Relaxed point defects in CaMg9Si10As20 (P21)

Each is one defect in a periodic cell, named by the atoms that it adds and removes. Nearby atoms may have rearranged, and its site needn't be the most stable one. Unless it was free, the lattice is the bulk crystal's, which may come from another functional.

One interstitial As atom (As81Ca4Mg36Si40, charge -2, atomic moments summing to 0.4 μB), loosely relaxed in r2SCAN:
161
Lattice="0 13.1951 0 2.6472 0 15.8804 18.1685 0 0.0055" pbc="T T T"
Mg 7.966 0.096 0.199
Mg 3.072 3.276 0.156
Mg 7.938 6.565 0.173
As 7.715 9.184 0.177
As 2.897 5.865 0.323
As 2.895 12.377 0.343
As 0.712 2.358 0.681
Mg 3.273 9.787 0.724
Si 0.743 6.611 0.815
As 0.776 8.981 0.755
Si 0.756 13.184 0.824
As 5.489 2.761 1.286
As 12.062 8.988 1.532
Si 11.876 0.013 1.641
As 12.059 2.386 1.607
Si 14.223 3.282 1.64
Si 14.212 9.926 1.623
As 14.038 12.289 1.633
As 14.049 5.656 1.655
Si 11.909 6.623 1.65
Si 7.599 3.31 2.035
Ca 4.683 0.146 2.367
Si 7.015 9.846 2.351
As 7.397 5.613 2.525
As 7.277 12.206 2.504
Ca 4.567 5.623 2.586
As 4.81 8.996 2.738
As 3.577 2.723 2.824
Mg 18.213 3.259 3.048
As 18.279 5.881 3.008
Mg 18.063 9.902 3.041
As 18.247 12.515 3.018
Mg 15.736 0.024 3.404
As 15.609 2.64 3.427
Mg 15.757 6.581 3.416
As 15.524 9.205 3.441
As 11.006 5.918 3.717
As 10.979 12.477 3.698
Mg 10.994 3.288 3.81
Mg 11.063 9.877 3.774
As 8.572 2.311 3.908
As 8.612 8.993 3.861
Si 8.792 6.64 4.049
Si 8.746 13.147 4.039
Si 3.787 9.897 4.696
As 1.598 9.016 4.833
As 3.556 12.26 4.799
Si 1.379 6.664 4.866
Si 1.395 13.176 4.894
Si 3.461 3.377 5.016
As 1.349 2.346 5.121
As 3.447 5.693 5.266
Si 14.777 3.307 5.533
Si 14.774 9.927 5.552
As 14.877 5.678 5.694
As 14.874 12.295 5.687
Mg 12.43 0.014 5.766
As 12.529 2.624 5.843
Mg 12.459 6.617 5.774
As 12.54 9.226 5.874
Mg 7.648 3.315 6.104
Mg 7.728 9.904 6.127
As 7.958 5.92 6.157
As 7.915 12.517 6.169
As 5.126 2.602 6.49
As 5.185 9.255 6.503
Mg 5.348 13.17 6.47
Mg 5.462 6.677 6.58
As 18.551 5.956 6.92
As 18.57 12.441 6.928
As 16.256 8.989 7.095
Mg 18.751 9.836 7.098
As 16.176 2.382 7.15
Si 16.355 0.013 7.26
Mg 18.594 3.345 7.292
Si 16.326 6.62 7.269
As 9.347 2.418 7.916
Si 11.512 3.327 7.87
As 9.385 8.996 7.944
Si 11.533 9.933 7.898
Si 9.229 0.046 8.001
As 11.406 5.697 7.962
Si 9.251 6.62 8.01
As 11.388 12.304 7.972
Si 4.497 3.317 8.64
Si 4.489 9.931 8.655
As 4.555 5.692 8.806
As 4.513 12.303 8.769
Mg 2.036 0.009 8.865
Mg 2.073 6.575 8.869
As 2.272 2.629 9.025
As 2.282 9.195 9.023
Mg 15.346 9.925 9.324
Mg 15.292 3.293 9.383
As 15.599 5.909 9.414
As 15.603 12.508 9.394
As 12.811 2.619 9.704
As 12.85 9.214 9.728
Mg 13.061 0.013 9.788
Mg 13.06 6.598 9.782
As 8.284 5.898 10.042
As 8.253 12.542 10.046
As 5.946 2.393 10.21
Mg 8.418 3.272 10.214
As 5.957 8.975 10.215
Mg 8.37 9.934 10.153
Si 6.001 0.022 10.332
Si 6.048 6.602 10.356
As 17.364 2.228 10.601
As 17.369 8.927 10.656
Si 19.416 3.27 11.049
As 19.197 5.643 11.115
Si 17.066 6.653 11.106
Si 19.457 9.899 11.057
As 19.23 12.252 11.097
Si 17.057 13.15 11.14
Si 12.057 9.944 11.842
Si 12.12 3.294 11.873
As 12.268 5.67 12.065
Mg 9.789 6.579 12.125
As 12.213 12.301 12.07
Mg 9.736 0.054 12.168
As 9.85 9.218 12.193
As 9.916 2.651 12.273
Mg 4.995 3.31 12.429
As 5.26 12.411 12.418
As 5.321 5.921 12.487
Mg 5.09 9.814 12.514
As 2.504 2.568 12.915
Mg 2.773 6.538 12.89
As 2.544 9.149 12.927
Mg 2.774 13.147 12.885
As 13.895 2.318 13.078
Ca 16.543 3.378 13.08
As 16.068 6.235 13.232
As 16.083 12.464 13.182
Ca 16.301 9.496 13.259
As 13.519 9.033 13.383
Si 13.849 13.183 13.529
Si 13.752 6.701 13.561
As 6.808 2.266 13.903
Si 6.54 13.178 14.247
As 8.811 5.667 14.338
Si 6.673 6.621 14.303
As 6.814 8.985 14.305
Si 8.967 9.93 14.274
As 8.745 12.294 14.403
Si 9.018 3.26 14.452
Si 19.979 3.271 15.088
Si 20.092 9.917 15.105
As 20.042 5.651 15.17
As 20.049 12.275 15.176
Mg 17.593 13.132 15.244
Mg 17.65 6.595 15.344
Mg 13.424 3.341 15.44
As 17.796 2.547 15.495
As 17.93 9.174 15.565
As 13.176 5.926 15.723
Mg 12.878 9.924 15.731
As 13.148 12.524 15.707
As 11.004 2.673 15.79

One interstitial Ca atom (As80Ca5Mg36Si40, charge +2), loosely relaxed in r2SCAN:
161
Lattice="0 13.1951 0 2.6472 0 15.8804 18.1685 0 0.0055" pbc="T T T"
Mg 8.271 13.082 0.016
As 7.793 2.631 0.117
Mg 7.95 6.625 0.178
As 7.695 9.255 0.153
As 2.968 5.941 0.421
As 3.021 12.522 0.383
Ca 5.499 1.017 0.589
Mg 3.167 9.888 0.583
Mg 3.139 3.39 0.707
As 0.753 8.987 0.749
Si 0.808 0.051 0.837
As 0.76 2.409 0.763
Si 0.761 6.621 0.84
As 12.045 8.985 1.549
Si 11.931 0.025 1.649
As 12.054 2.389 1.558
Si 14.213 3.317 1.599
As 14.012 5.679 1.623
Si 11.866 6.623 1.646
Si 14.21 9.905 1.595
As 14.071 12.273 1.646
Si 7.048 3.331 2.341
Si 7.029 10.015 2.297
As 7.177 12.398 2.368
As 7.181 5.68 2.476
Ca 4.534 6.689 2.668
As 4.716 9.567 2.726
As 4.755 2.609 2.784
As 18.255 5.885 3.007
Mg 18.056 9.85 3.05
As 18.348 12.463 3.007
Mg 18.041 3.279 3.06
Ca 4.265 12.564 3.085
As 15.517 2.603 3.419
Mg 15.721 6.588 3.398
As 15.523 9.201 3.413
Mg 15.79 13.186 3.402
As 10.887 12.512 3.648
As 10.903 5.947 3.695
As 8.595 2.425 3.831
Mg 11.062 3.332 3.785
As 8.546 9.012 3.796
Mg 11.033 9.89 3.776
Si 8.676 0.068 3.971
Si 8.667 6.625 4.011
As 1.592 2.361 4.844
Si 3.739 3.287 4.848
As 1.61 8.91 4.815
Si 1.359 0.004 4.936
Si 1.387 6.549 4.873
Si 3.736 9.872 4.912
As 3.514 5.598 5.09
Si 14.772 3.325 5.53
Si 14.781 9.917 5.529
As 14.851 12.285 5.647
Mg 12.411 0.003 5.709
As 14.864 5.689 5.675
Mg 12.428 6.609 5.747
As 3.318 12.07 5.678
As 12.541 2.615 5.846
As 12.545 9.217 5.842
Mg 7.737 3.33 6.114
Mg 7.74 9.884 6.107
As 7.932 12.496 6.092
As 7.916 5.937 6.15
As 5.223 2.624 6.549
Mg 5.397 6.559 6.636
As 5.231 9.17 6.57
Mg 5.484 0.041 6.651
As 18.565 5.892 6.92
As 18.483 12.515 6.941
As 16.301 8.989 7.044
Mg 18.778 9.897 7.049
As 16.267 2.398 7.059
Mg 18.751 3.275 7.102
Si 16.271 0.035 7.247
Si 16.342 6.621 7.237
Si 9.266 0.025 7.928
As 9.4 2.391 7.891
Si 11.55 3.323 7.871
As 9.41 8.991 7.899
Si 11.56 9.92 7.87
As 11.414 12.289 7.933
As 11.404 5.689 7.951
Si 9.259 6.628 7.975
Si 4.476 3.324 8.691
Si 4.479 9.915 8.689
Mg 2.049 13.171 8.85
As 4.499 5.686 8.889
Mg 2.02 6.599 8.893
As 4.543 12.29 8.861
As 2.267 2.6 9.03
As 2.255 9.216 9.015
Mg 15.371 3.337 9.292
Mg 15.406 9.901 9.292
As 15.615 5.928 9.382
As 15.594 12.508 9.393
As 12.872 2.597 9.696
As 12.887 9.206 9.693
Mg 13.083 6.594 9.752
Mg 13.07 13.183 9.758
As 8.274 5.926 10.011
As 8.288 12.507 9.965
Mg 8.377 3.326 10.083
Mg 8.385 9.9 10.099
As 5.961 2.393 10.248
As 5.963 8.984 10.237
Si 6.071 0.028 10.342
Si 6.045 6.621 10.369
As 17.35 2.327 10.675
As 17.324 8.911 10.769
Si 17.072 0.038 11.082
Si 19.43 3.314 11.056
As 19.2 5.669 11.127
Si 17.041 6.606 11.137
Si 19.42 9.898 11.054
As 19.211 12.259 11.089
Si 12.1 3.321 11.807
Si 12.117 9.898 11.817
Mg 9.825 0.015 11.988
As 12.237 5.673 12.037
As 9.871 2.627 12.128
Mg 9.79 6.609 12.068
As 12.261 12.257 12.06
As 9.882 9.233 12.155
As 5.261 12.477 12.421
Mg 5.052 3.321 12.5
As 5.308 5.924 12.502
Mg 5.087 9.846 12.508
As 2.551 2.597 12.924
Mg 2.756 6.581 12.887
As 2.561 9.193 12.909
Mg 2.726 13.183 12.866
Ca 16.288 3.037 13.236
As 16.054 5.993 13.208
As 16.114 12.732 13.189
As 13.568 8.943 13.348
Ca 16.269 9.802 13.271
As 13.528 2.376 13.371
Si 13.83 0.044 13.502
Si 13.788 6.602 13.534
Si 8.995 3.362 14.175
Si 8.978 9.923 14.214
As 8.82 12.314 14.238
Si 6.594 13.177 14.17
As 6.803 2.415 14.304
As 8.818 5.717 14.331
Si 6.646 6.62 14.303
As 6.83 8.991 14.279
Si 20.073 3.329 15.101
Si 20.077 9.91 15.087
As 20.076 5.694 15.189
As 20.134 12.281 15.193
Mg 17.618 6.573 15.27
Mg 17.678 13.178 15.305
As 17.913 2.575 15.527
As 17.905 9.172 15.512
Mg 12.995 3.345 15.7
As 13.124 5.942 15.72
Mg 12.929 9.826 15.686
As 13.35 12.417 15.667

One interstitial Ca atom (As80Ca5Mg36Si40, charge +1, atomic moments summing to 0.4 μB), loosely relaxed in r2SCAN:
161
Lattice="0 13.1951 0 2.6472 0 15.8804 18.1685 0 0.0055" pbc="T T T"
As 7.774 2.619 0.115
Mg 7.948 6.631 0.189
As 7.687 9.25 0.177
As 2.967 5.944 0.418
As 3.003 12.5 0.423
Ca 5.486 0.969 0.576
Mg 3.17 9.897 0.598
Mg 3.149 3.393 0.701
As 0.753 8.988 0.736
Si 0.804 0.047 0.838
As 0.764 2.409 0.756
Si 0.762 6.623 0.84
As 12.048 2.386 1.555
Si 14.205 3.321 1.598
As 14.014 5.683 1.617
Si 11.866 6.621 1.648
As 12.039 8.986 1.561
Si 14.207 9.901 1.596
As 14.071 12.269 1.636
Si 11.93 0.02 1.653
Si 7.046 3.311 2.342
Si 7.022 10.044 2.305
As 7.172 12.423 2.343
As 7.2 5.667 2.484
Ca 4.56 6.689 2.648
As 4.717 9.565 2.72
As 4.751 2.607 2.776
As 18.251 5.881 3.006
Mg 18.065 9.86 3.039
As 18.315 12.477 3.008
Mg 18.045 3.274 3.054
Ca 4.295 12.538 3.07
As 15.515 2.607 3.417
Mg 15.722 6.591 3.395
As 15.528 9.204 3.413
Mg 15.771 13.19 3.403
As 10.915 5.926 3.695
As 10.908 12.506 3.659
As 8.59 2.413 3.839
Mg 11.052 3.316 3.784
As 8.552 9.001 3.8
Mg 11.026 9.887 3.791
Si 8.685 0.054 3.965
Si 8.683 6.621 4.023
As 1.591 2.362 4.843
Si 3.742 3.287 4.833
As 1.608 8.911 4.809
Si 1.358 0.002 4.922
Si 1.391 6.55 4.865
Si 3.74 9.867 4.899
As 3.521 5.604 5.07
Si 14.771 3.326 5.53
Si 14.787 9.913 5.532
Mg 12.415 0.001 5.716
As 14.866 5.691 5.676
Mg 12.426 6.606 5.745
As 3.317 12.067 5.663
As 14.851 12.282 5.654
As 12.542 2.614 5.848
As 12.551 9.214 5.845
Mg 7.734 3.322 6.115
Mg 7.75 9.877 6.102
As 7.94 12.488 6.093
As 7.915 5.926 6.158
As 5.218 2.62 6.544
Mg 5.487 0.033 6.634
Mg 5.397 6.565 6.626
As 5.234 9.177 6.569
As 18.57 5.893 6.915
As 18.489 12.521 6.937
As 16.312 8.99 7.048
Mg 18.789 9.904 7.04
As 16.265 2.399 7.061
Mg 18.752 3.273 7.098
Si 16.275 0.034 7.248
Si 16.347 6.621 7.236
Si 9.261 0.02 7.927
As 9.399 2.387 7.891
Si 11.549 3.319 7.873
As 9.414 8.989 7.904
Si 11.565 9.917 7.873
As 11.412 12.285 7.937
As 11.403 5.686 7.951
Si 9.256 6.624 7.978
Si 4.478 3.324 8.687
Si 4.483 9.92 8.688
Mg 2.056 13.172 8.845
As 4.503 5.688 8.881
Mg 2.026 6.601 8.887
As 4.55 12.297 8.854
As 2.268 2.603 9.028
As 2.256 9.218 9.012
Mg 15.368 3.342 9.291
Mg 15.413 9.901 9.293
As 15.617 5.932 9.381
As 15.593 12.51 9.393
As 12.873 2.596 9.697
As 12.895 9.207 9.695
Mg 13.081 6.594 9.751
Mg 13.065 13.181 9.761
As 8.271 5.923 10.012
As 8.288 12.51 9.971
Mg 8.375 3.321 10.084
Mg 8.387 9.902 10.103
As 5.962 8.989 10.243
As 5.956 2.395 10.253
Si 6.069 0.028 10.351
Si 6.043 6.624 10.369
As 17.351 2.336 10.67
As 17.319 8.918 10.791
Si 17.074 0.046 11.076
Si 19.433 3.32 11.054
As 19.202 5.676 11.122
Si 17.04 6.609 11.142
Si 19.422 9.899 11.052
As 19.211 12.262 11.085
Si 12.089 3.317 11.806
Si 12.115 9.892 11.82
Mg 9.814 0.016 12.002
As 12.237 5.671 12.033
As 9.863 2.627 12.128
Mg 9.793 6.615 12.063
As 9.883 9.227 12.149
As 12.257 12.254 12.06
As 5.259 12.482 12.433
Mg 5.063 3.323 12.514
As 5.308 5.925 12.5
Mg 5.096 9.855 12.522
As 2.551 2.601 12.922
Mg 2.76 6.585 12.886
As 2.562 9.198 12.907
Mg 2.729 13.185 12.867
Ca 16.279 3.013 13.238
As 16.052 5.974 13.205
As 16.113 12.758 13.187
Ca 16.256 9.835 13.282
As 13.515 2.381 13.377
As 13.566 8.942 13.356
Si 13.822 0.048 13.503
Si 13.788 6.598 13.534
Si 8.991 3.385 14.178
Si 8.995 9.925 14.222
As 8.823 12.299 14.236
Si 6.588 13.179 14.197
As 6.809 2.442 14.308
As 8.825 5.747 14.324
Si 6.649 6.634 14.3
As 6.836 9.003 14.292
Si 20.074 3.332 15.102
Si 20.067 9.913 15.084
As 20.077 5.697 15.187
As 20.124 12.283 15.188
Mg 17.617 6.57 15.26
Mg 17.68 13.186 15.305
As 17.911 2.582 15.528
As 17.893 9.168 15.506
Mg 12.97 3.34 15.71
As 13.123 5.939 15.721
Mg 12.913 9.821 15.697
As 13.349 12.412 15.666
Mg 10.911 13.079 15.879

One interstitial Mg atom (As80Ca4Mg37Si40, charge +2), relaxed in r2SCAN:
161
Lattice="0 13.1951 0 2.6472 0 15.8804 18.1685 0 0.0055" pbc="T T T"
Mg 8.216 13.109 0.045
As 7.657 2.575 0.145
Mg 7.947 6.638 0.177
As 7.692 9.263 0.164
As 2.97 5.929 0.415
As 3.086 12.572 0.39
Mg 5.464 0.999 0.547
Mg 3.175 9.928 0.588
Mg 3.171 3.38 0.724
As 0.769 8.99 0.748
As 0.779 2.423 0.774
Si 0.769 6.621 0.84
Si 0.844 0.068 0.858
As 12.049 2.388 1.544
As 12.041 8.977 1.535
Si 11.918 0.026 1.644
Si 14.21 3.319 1.596
As 14.007 5.681 1.613
Si 11.854 6.613 1.639
Si 14.208 9.898 1.588
As 14.059 12.267 1.638
Si 7.035 3.339 2.35
Si 7.027 10.04 2.301
As 7.165 12.427 2.36
As 7.19 5.683 2.474
Ca 4.559 6.734 2.625
As 4.796 2.569 2.708
As 4.716 9.601 2.727
As 18.252 5.89 3.003
Mg 18.062 9.84 3.049
As 18.35 12.457 3.008
Mg 18.04 3.283 3.065
Ca 4.311 12.612 3.071
As 15.515 2.599 3.416
Mg 15.717 6.587 3.391
As 15.524 9.2 3.408
Mg 15.787 13.181 3.394
As 10.882 12.511 3.648
As 10.904 5.954 3.699
As 8.601 2.434 3.822
Mg 11.071 3.338 3.78
As 8.544 9.023 3.796
Mg 11.035 9.887 3.768
Si 8.671 0.078 3.967
Si 8.668 6.634 4.011
As 1.59 2.352 4.845
Si 3.747 3.245 4.801
As 1.622 8.897 4.807
Si 1.406 6.531 4.86
Si 3.736 9.883 4.911
Si 1.356 13.193 4.937
As 3.539 5.57 5.012
Si 14.776 3.322 5.53
Si 14.785 9.914 5.527
As 14.855 12.283 5.646
Mg 12.414 0.002 5.704
As 14.874 5.686 5.674
Mg 12.437 6.609 5.747
As 3.326 12.082 5.661
As 12.544 2.615 5.845
As 12.547 9.217 5.839
Mg 7.738 3.333 6.108
As 7.911 5.942 6.148
Mg 7.735 9.886 6.109
As 7.932 12.5 6.091
As 5.222 2.616 6.533
Mg 5.379 6.541 6.609
As 5.226 9.161 6.567
Mg 5.483 0.035 6.664
As 18.583 5.886 6.914
As 18.485 12.509 6.944
As 16.309 8.986 7.041
Mg 18.786 9.892 7.036
As 16.269 2.394 7.062
Mg 18.755 3.269 7.105
Si 16.357 6.617 7.232
Si 16.273 0.03 7.251
Si 9.266 0.026 7.931
As 9.4 2.392 7.887
Si 11.551 3.324 7.869
As 11.403 5.69 7.947
As 9.412 8.994 7.898
Si 11.563 9.921 7.87
As 11.414 12.289 7.928
Si 9.257 6.63 7.97
Si 4.47 3.317 8.682
Si 4.473 9.908 8.688
As 4.497 5.681 8.876
Mg 2.019 6.597 8.901
As 4.542 12.283 8.871
Mg 2.045 13.162 8.86
As 2.263 2.592 9.035
As 2.245 9.214 9.017
Mg 15.374 3.339 9.296
Mg 15.419 9.89 9.296
As 15.625 5.928 9.377
As 15.594 12.502 9.397
As 12.872 2.599 9.697
Mg 13.089 6.592 9.743
As 12.89 9.205 9.694
Mg 13.069 13.183 9.753
As 8.274 5.927 10.007
As 8.292 12.51 9.973
Mg 8.369 3.325 10.076
Mg 8.382 9.902 10.096
As 5.961 8.979 10.234
Si 6.073 0.027 10.347
As 5.953 2.393 10.252
Si 6.042 6.615 10.361
As 17.346 2.339 10.697
As 17.309 8.913 10.819
Si 17.068 0.046 11.085
Si 19.432 3.317 11.062
As 19.199 5.672 11.134
Si 19.414 9.894 11.06
As 19.204 12.257 11.105
Si 17.035 6.599 11.15
Si 12.089 3.326 11.803
Si 12.119 9.894 11.821
Mg 9.828 0.013 12.012
As 12.227 5.679 12.025
As 9.861 2.628 12.124
Mg 9.785 6.629 12.061
As 12.264 12.255 12.054
As 9.874 9.257 12.165
As 5.28 12.481 12.434
Mg 5.062 3.307 12.528
As 5.313 5.915 12.5
Mg 5.092 9.851 12.504
As 2.555 2.597 12.93
Mg 2.762 6.579 12.891
As 2.57 9.194 12.906
Mg 2.741 13.183 12.865
As 16.043 5.95 13.208
As 16.109 12.778 13.206
Ca 16.261 2.986 13.27
Ca 16.246 9.858 13.298
As 13.488 2.388 13.392
As 13.564 8.925 13.353
Si 13.811 0.058 13.507
Si 13.781 6.579 13.537
Si 6.622 0.006 14.173
Si 8.982 3.375 14.163
Si 8.971 9.933 14.233
As 8.821 5.729 14.323
Si 6.645 6.625 14.302
As 6.822 8.999 14.288
As 8.819 12.336 14.288
As 6.828 2.402 14.354
Si 20.087 3.334 15.108
Si 20.093 9.909 15.087
As 20.077 5.698 15.193
As 20.18 12.282 15.204
Mg 17.612 6.572 15.255
Mg 17.713 13.176 15.317
As 17.931 2.573 15.538
As 17.914 9.176 15.502
Mg 12.911 3.299 15.731
As 13.104 5.91 15.722
Mg 12.92 9.838 15.682
As 13.307 12.437 15.67

One interstitial Mg atom (As80Ca4Mg37Si40, charge +1, atomic moments summing to 0.4 μB), relaxed in r2SCAN:
161
Lattice="0 13.1951 0 2.6472 0 15.8804 18.1685 0 0.0055" pbc="T T T"
Mg 8.202 13.093 0.049
As 7.685 2.574 0.143
Mg 7.939 6.62 0.196
As 7.699 9.245 0.163
As 2.96 5.897 0.412
As 3.055 12.571 0.446
Mg 5.483 0.984 0.528
Mg 3.181 9.945 0.603
Mg 3.182 3.33 0.72
As 0.773 8.991 0.738
Si 0.816 0.05 0.837
As 0.77 2.411 0.763
Si 0.768 6.62 0.84
As 12.048 2.388 1.54
As 12.041 8.982 1.54
Si 11.925 0.022 1.646
Si 14.207 3.321 1.6
As 14.008 5.682 1.616
Si 11.856 6.616 1.642
Si 14.21 9.896 1.589
As 14.066 12.266 1.629
Si 7.04 10.03 2.303
Si 7.023 3.298 2.355
As 7.193 12.413 2.38
As 7.195 5.652 2.494
Ca 4.558 6.702 2.625
As 4.78 2.51 2.711
As 4.734 9.572 2.724
As 18.253 5.894 3.007
Mg 18.06 9.86 3.035
As 18.315 12.474 2.995
Ca 4.365 12.649 3.04
Mg 18.056 3.282 3.061
As 15.518 2.609 3.419
Mg 15.721 6.588 3.39
As 15.522 9.202 3.414
Mg 15.773 13.19 3.396
As 10.908 5.942 3.697
As 10.918 12.514 3.661
As 8.608 2.422 3.837
Mg 11.065 3.326 3.778
As 8.55 9.01 3.798
Mg 11.033 9.891 3.773
Si 8.701 0.065 3.979
Si 8.672 6.623 4.019
As 1.604 2.37 4.84
Si 3.767 3.279 4.791
As 1.614 8.925 4.798
Si 1.368 0.018 4.894
Si 1.401 6.563 4.863
Si 3.744 9.892 4.893
As 3.524 5.603 5.033
Si 14.776 3.328 5.534
Si 14.786 9.919 5.534
As 3.334 12.094 5.619
Mg 12.421 0.008 5.719
As 14.87 5.693 5.675
Mg 12.431 6.609 5.746
As 14.855 12.288 5.653
As 12.544 2.62 5.848
As 12.549 9.216 5.843
Mg 7.732 3.321 6.114
Mg 7.736 9.888 6.105
As 7.945 12.5 6.098
As 7.91 5.931 6.155
As 5.217 2.628 6.546
Mg 5.485 0.049 6.628
Mg 5.379 6.554 6.61
As 5.226 9.169 6.564
As 18.575 5.899 6.911
As 18.504 12.528 6.918
As 16.314 8.992 7.045
Mg 18.792 9.913 7.026
As 16.271 2.4 7.064
Mg 18.762 3.277 7.089
Si 16.289 0.034 7.244
Si 16.353 6.623 7.235
Si 9.258 0.027 7.942
As 9.397 2.393 7.899
Si 11.548 3.324 7.874
As 11.402 5.691 7.95
As 9.409 8.996 7.904
Si 11.562 9.922 7.872
As 11.409 12.29 7.936
Si 9.255 6.63 7.972
Si 4.48 3.314 8.692
Si 4.47 9.917 8.681
As 4.548 12.294 8.84
Mg 2.053 13.17 8.84
As 4.504 5.68 8.879
Mg 2.027 6.597 8.888
As 2.265 2.602 9.029
As 2.242 9.216 9.01
Mg 15.374 3.345 9.294
Mg 15.424 9.893 9.3
As 15.622 5.935 9.381
As 15.595 12.507 9.388
As 12.875 2.603 9.698
Mg 13.086 6.595 9.745
As 12.894 9.208 9.693
Mg 13.07 13.186 9.754
As 8.272 5.928 10.01
As 8.286 12.51 9.984
Mg 8.36 3.324 10.087
Mg 8.381 9.904 10.106
As 5.955 8.983 10.233
Si 6.06 0.021 10.349
As 5.948 2.39 10.275
Si 6.041 6.619 10.368
As 17.347 2.341 10.688
As 17.301 8.921 10.842
Si 17.07 0.049 11.075
Si 19.434 3.319 11.056
As 19.201 5.675 11.123
Si 19.412 9.894 11.054
As 19.206 12.26 11.085
Si 17.036 6.602 11.152
Si 12.088 3.327 11.804
Si 12.118 9.896 11.821
Mg 9.812 0.019 12.019
As 12.228 5.681 12.026
As 9.861 2.635 12.126
Mg 9.783 6.626 12.069
As 12.256 12.259 12.052
As 9.877 9.25 12.172
As 5.263 12.468 12.431
Mg 5.071 3.302 12.55
As 5.312 5.914 12.506
Mg 5.09 9.845 12.512
As 2.551 2.597 12.926
Mg 2.76 6.575 12.888
As 2.562 9.189 12.902
Mg 2.734 13.18 12.858
As 16.041 5.938 13.202
As 16.103 12.795 13.197
Ca 16.26 2.971 13.261
As 13.575 8.928 13.344
Ca 16.249 9.883 13.316
As 13.489 2.391 13.392
Si 13.802 0.061 13.508
Si 13.784 6.581 13.537
Si 8.987 3.366 14.178
Si 8.971 9.932 14.241
Si 6.587 13.173 14.205
As 6.833 2.38 14.343
As 8.823 5.725 14.327
Si 6.645 6.619 14.312
As 6.819 8.994 14.3
As 8.807 12.327 14.276
Si 20.083 3.332 15.106
Si 20.083 9.908 15.081
As 20.075 5.697 15.19
As 20.138 12.279 15.181
Mg 17.609 6.557 15.251
Mg 17.697 13.189 15.308
As 17.92 2.584 15.535
As 17.911 9.156 15.508
Mg 12.907 3.309 15.73
As 13.108 5.918 15.723
Mg 12.917 9.835 15.677
As 13.306 12.436 15.672
